Relaxed crystal structures

KBOS (Cmc21), relaxed in r2SCAN+rVV10:
{"group": "Cmc2_1", "cell": {"a": 4.404, "b": 16.115, "c": 4.493}, "sites": [["K", "4a", 0, 0.1534, 0], ["B", "4a", 0, 0.4578, 0.0945], ["O", "4a", 0, 0.4755, 0.4001], ["S", "4a", 0, 0.3504, 0.9925]]}

KBOS (Cc), relaxed in r2SCAN+rVV10:
{"group": "Cc", "cell": {"a": 4.508, "b": 15.977, "c": 4.519, "beta": 88.45}, "sites": [["K", "4a", 0, 0.1603, 0], ["B", "4a", 0.1328, 0.4607, 0.0639], ["O", "4a", 0.2009, 0.4787, 0.3572], ["S", "4a", -0.0166, 0.3592, 0.9842]]}

KBS2 (C2/c), relaxed in r2SCAN+rVV10:
{"group": "C2/c", "cell": {"a": 6.694, "b": 10.871, "c": 5.167, "beta": 113.88}, "sites": [["K", "4e", 0, 0.3603, 0.25], ["B", "4e", 0, 0.9979, 0.25], ["S", "8f", 0.1628, 0.0959, 0.0896]]}

K2Be3O3S (P321), relaxed in r2SCAN+rVV10:
{"group": "P321", "cell": {"a": 4.642, "c": 8.943}, "sites": [["S", "1b", 0, 0, 0.5], ["K", "2d", "1/3", "2/3", 0.3512], ["O", "1a", 0, 0, 0], ["O", "2d", "1/3", "2/3", 0.0074], ["Be", "3e", 0.3319, 0, 0]]}

K2Ti2O3S2 (C2/m), relaxed in r2SCAN+rVV10:
{"group": "C2/m", "cell": {"a": 11.373, "b": 3.805, "c": 7.912, "beta": 83.14}, "sites": [["K", "4i", 0.4116, 0, 0.3153], ["Ti", "4i", 0.1503, 0, 0.0714], ["O", "2a", 0, 0, 0], ["O", "4i", 0.3216, 0, 0.9883], ["S", "4i", 0.1333, 0, 0.3496]]}

KBOS (Ima2), relaxed in r2SCAN+rVV10:
{"group": "Ima2", "cell": {"a": 8.612, "b": 8.47, "c": 4.529}, "sites": [["K", "4a", 0, 0, 0.48], ["B", "4b", 0.25, 0.1669, 0.0524], ["O", "4b", 0.25, 0.2078, 0.3545], ["S", "4b", 0.25, 0.9612, 0.9676]]}

KNbO2S (P4mm), relaxed in r2SCAN+rVV10:
{"group": "P4mm", "cell": {"a": 3.819, "c": 6.204}, "sites": [["K", "1a", 0, 0, 0.675], ["Nb", "1b", 0.5, 0.5, 0.0736], ["O", "2c", 0.5, 0, -0.0085], ["S", "1b", 0.5, 0.5, 0.4333]]}

K2B2O3S (P1), relaxed in r2SCAN+rVV10:
{"group": "P1", "cell": {"a": 5.079, "b": 6.76, "c": 4.53, "alpha": 86.76, "beta": 84.48, "gamma": 68.47}, "sites": [["K", "1a", 0.305, 0.389, 0.5], ["K", "1a", 0.7429, 0.7999, 0.0185], ["B", "1a", 1.089, 0.1017, 0.0148], ["B", "1a", 0.1377, 0.9383, 0.516], ["O", "1a", 0.2121, 0.0616, 0.2854], ["O", "1a", 0.2337, 0.9624, 0.794], ["O", "1a", 0.0141, 0.8031, 0.483], ["S", "1a", 0.7717, 0.328, -0.044]]}

KBS2 (Immm), relaxed in r2SCAN+rVV10:
{"group": "Immm", "cell": {"a": 6.478, "b": 10.546, "c": 5.146}, "sites": [["K", "4g", 0, 0.3086, 0], ["B", "4i", 0, 0, 0.2468], ["S", "4e", 0.2234, 0, 0], ["S", "4h", 0, 0.1366, 0.5]]}

KBS2 (C2/m), relaxed in r2SCAN+rVV10:
{"group": "I2/m", "cell": {"a": 6.476, "b": 5.144, "c": 10.614, "beta": 92.45}, "sites": [["K", "4i", 0.0404, 0, 0.3142], ["B", "4g", 0, 0.2476, 0], ["S", "4i", 0.2195, 0, 0.032], ["S", "4i", 0.9466, 0.5, 0.1307]]}
